Relaxed surfaces of La4Ir2Sn3Ge2 (C2/m)

Miller indices refer to the conventional cell with roughly a = 14.6 Å, b = 4.5 Å, c = 11.0 Å, beta = 127.6°. A slab's termination, or an adsorbate's site, needn't be the most stable one. Unless it was free, the lattice is the bulk crystal's, which may come from another functional.

A (20-1) slab (8 Ge, 8 Ir, 16 La and 12 Sn atoms), relaxed in r2SCAN with the first 20 atoms held:
44
Lattice="9.1567 0 0 -2.2892 8.5834 0 0 0 29.6192" pbc="T T F"
La 2.289 2.496 12.13
La 6.868 2.496 12.13
Ge 0 0.432 12.614
Ge 4.578 0.432 12.614
Ir 0 7.741 12.653
Ir 4.578 7.741 12.653
Sn 0 5.012 12.807
Sn 4.578 5.012 12.807
La 2.289 6.586 14.601
La 6.868 6.586 14.601
Sn 2.289 0.412 15.018
Sn 6.868 0.412 15.018
La 0 2.821 15.436
La 4.578 2.821 15.436
Sn 2.289 4.396 17.23
Sn 6.868 4.396 17.23
Ge 0 0.392 17.422
Ge 4.578 0.392 17.422
Ir 2.289 1.667 17.384
Ir 6.868 1.667 17.384
Sn -1.527 8.141 7.931
Sn 1.515 8.123 7.943
La 6.875 2.155 8.373
La 2.292 2.514 8.351
Ir -0.051 1.18 10.007
Ir 4.631 1.2 9.997
Sn -0.031 3.928 10.042
Sn 4.614 3.958 10.019
Ge 2.294 0.076 10.294
Ge 6.862 0.023 10.384
La 2.276 6.408 10.671
La 6.883 6.414 10.661
La 0 6.889 17.854
La 4.579 6.888 17.851
La 0.001 2.911 19.363
La 4.577 2.911 19.363
Ge 2.29 0.797 19.71
Ge 6.867 0.796 19.71
Sn 2.29 5.422 20.029
Sn 6.867 5.422 20.027
Ir 2.291 8.173 19.988
Ir 6.866 8.173 19.986
La 0.001 7.189 21.588
La 4.578 7.19 21.59

A (20-1) slab (8 Ge, 8 Ir, 16 La and 12 Sn atoms), relaxed in r2SCAN:
44
Lattice="9.1567 0 0 -2.2892 8.5834 0 0 0 30.0368" pbc="T T F"
Sn 6.343 8.346 8.001
La 6.715 2.46 8.349
La 2.253 2.259 8.449
Ir 4.539 1.347 10.044
Sn -0.024 4.063 10.027
Ir 0.096 1.361 10.126
Sn 4.52 4.071 10.054
Ge 6.834 0.15 10.153
Ge 2.324 0.14 10.426
La 6.854 6.514 10.66
La 2.294 6.594 10.701
La 6.863 2.57 12.135
La 2.311 2.636 12.24
Ir 4.599 7.862 12.495
Ge 0.051 0.524 12.594
Ge 4.582 0.563 12.75
Ir 0.039 7.787 12.675
Sn -0.006 5.066 12.827
Sn 4.592 5.123 12.805
La 2.295 6.553 14.649
La 6.864 6.65 14.597
Sn 6.779 0.381 14.983
Sn 2.378 0.443 15.053
La 0.004 2.757 15.44
La 4.572 2.855 15.388
Sn 2.276 4.285 17.232
Sn 6.874 4.342 17.209
Ge 4.575 0.261 17.287
Ge -0.051 0.3 17.443
Ir 6.828 1.621 17.362
Ir 2.269 1.545 17.542
La 4.557 6.772 17.797
La 0.005 6.837 17.902
La 4.573 2.814 19.336
La 0.013 2.893 19.377
Ge 6.833 0.685 19.611
Ge 2.323 0.675 19.884
Ir 6.771 8.047 19.911
Sn 2.348 5.337 19.983
Sn 6.892 5.344 20.01
Ir 2.329 8.061 19.993
La 4.614 7.148 21.588
La 0.152 6.948 21.687
Sn 0.524 1.062 22.036

A (100) slab (8 Ge, 8 Ir, 16 La and 12 Sn atoms), relaxed in r2SCAN:
44
Lattice="9.1567 0 0 0 10.8898 0 0 0 26.9877" pbc="T T F"
Sn 0 10.259 7.785
La 0 7.149 8.711
La 4.578 7.446 8.792
Sn 2.37 4.896 9.324
Sn 6.787 4.896 9.324
La 2.346 1.522 9.674
La 6.811 1.522 9.674
Ge 2.256 9.376 9.657
Ge 6.9 9.376 9.657
Ir 4.578 10.391 10.253
Ir 0 10.368 10.446
Ir 2.279 7.207 10.865
Ir 6.878 7.207 10.865
La 0 4.919 11.639
La 4.578 4.819 11.675
Ge 0 8.128 11.741
Ge 4.578 8.06 11.863
Sn 0 1.545 12.105
Sn 4.578 1.476 12.096
La 2.297 9.929 12.773
La 6.86 9.929 12.773
Sn 2.377 6.441 13.494
Sn 6.78 6.441 13.494
La 2.297 2.952 14.215
La 6.86 2.952 14.215
Sn 0 0.447 14.883
Sn 4.578 0.516 14.892
Ge 4.578 4.821 15.124
Ge 0 4.753 15.247
La 0 7.963 15.349
La 4.578 8.062 15.313
Ir 2.279 5.674 16.123
Ir 6.878 5.674 16.123
Ir 0 2.513 16.542
Ir 4.578 2.49 16.735
La 2.346 0.469 17.314
La 6.811 0.469 17.314
Ge 2.256 3.505 17.33
Ge 6.9 3.505 17.33
Sn 2.37 7.985 17.664
Sn 6.787 7.985 17.664
La 4.578 5.436 18.196
La 0 5.733 18.277
Sn 0 2.623 19.202

A (40-1) slab (8 Ge, 8 Ir, 16 La and 12 Sn atoms), relaxed in r2SCAN with the first 23 atoms held:
44
Lattice="4.5784 0 0 -2.2892 18.2356 0 0 0 31.2466" pbc="T T F"
Ge 0 17.268 12.074
Ir 0 0.219 12.542
Sn 0 12.986 13.046
Sn 2.289 7.886 13.262
Sn 0 2.787 13.478
Ir 0 15.554 13.981
Ge 2.289 16.74 14.449
La 0 9.935 14.597
La 2.289 0.592 14.819
La 2.289 4.832 15.093
La 2.289 13.724 15.315
Ge 0 6.919 15.463
Ir 2.289 8.105 15.931
Sn 0 2.636 16.434
Sn 0 15.773 16.65
Sn 2.289 10.674 16.866
Ir 0 5.205 17.37
Ge 2.289 6.391 17.838
La 2.289 17.821 17.985
La 0 8.478 18.207
La 0 12.718 18.481
La 2.289 3.375 18.704
Ge 2.289 14.805 18.851
La 2.289 12.134 7.937
La 0 7.31 8.545
Ge 2.289 9.372 8.762
Ir 0 10.624 9.058
Sn 2.289 5.068 9.732
Sn 0 13.162 10.069
Ir 2.289 7.707 10.604
La 2.289 1.957 11.257
Ge 0 8.905 11.274
La 2.289 10.977 11.468
La 2.289 15.219 11.659
La 0 5.764 11.99
Ir 0 15.937 19.383
Sn 2.289 10.479 19.804
Sn 0 5.795 19.96
Sn 2.289 0.383 20.169
Ir 2.289 13.027 20.786
Ge 0 14.34 21.255
La 2.289 16.646 21.487
La 0 11.42 21.938
Sn 2.289 13.934 23.295

A (10-1) slab (4 Ge, 4 Ir, 8 La and 6 Sn atoms), relaxed in r2SCAN:
22
Lattice="4.5784 0 0 0 11.5212 0 0 0 24.7825" pbc="T T F"
La 0 0.349 7.856
Ge 0 3.423 8.122
Ir 2.289 2.299 8.544
La 0 6.666 8.63
Sn 2.289 9.18 8.734
Sn 2.289 4.586 10.117
Sn 2.289 0.238 10.283
Ir 2.289 7.183 10.675
La 0 2.504 11.084
La 0 9.415 11.326
Ge 0 6.287 11.713
Ge 2.289 8.171 13.07
La 2.289 5.043 13.456
La 2.289 0.433 13.699
Ir 0 7.275 14.107
Sn 0 2.699 14.499
Sn 0 9.872 14.665
Sn 0 5.278 16.048
Ir 0 0.638 16.238
La 2.289 7.792 16.153
Ge 2.289 11.035 16.66
La 2.289 2.588 16.926
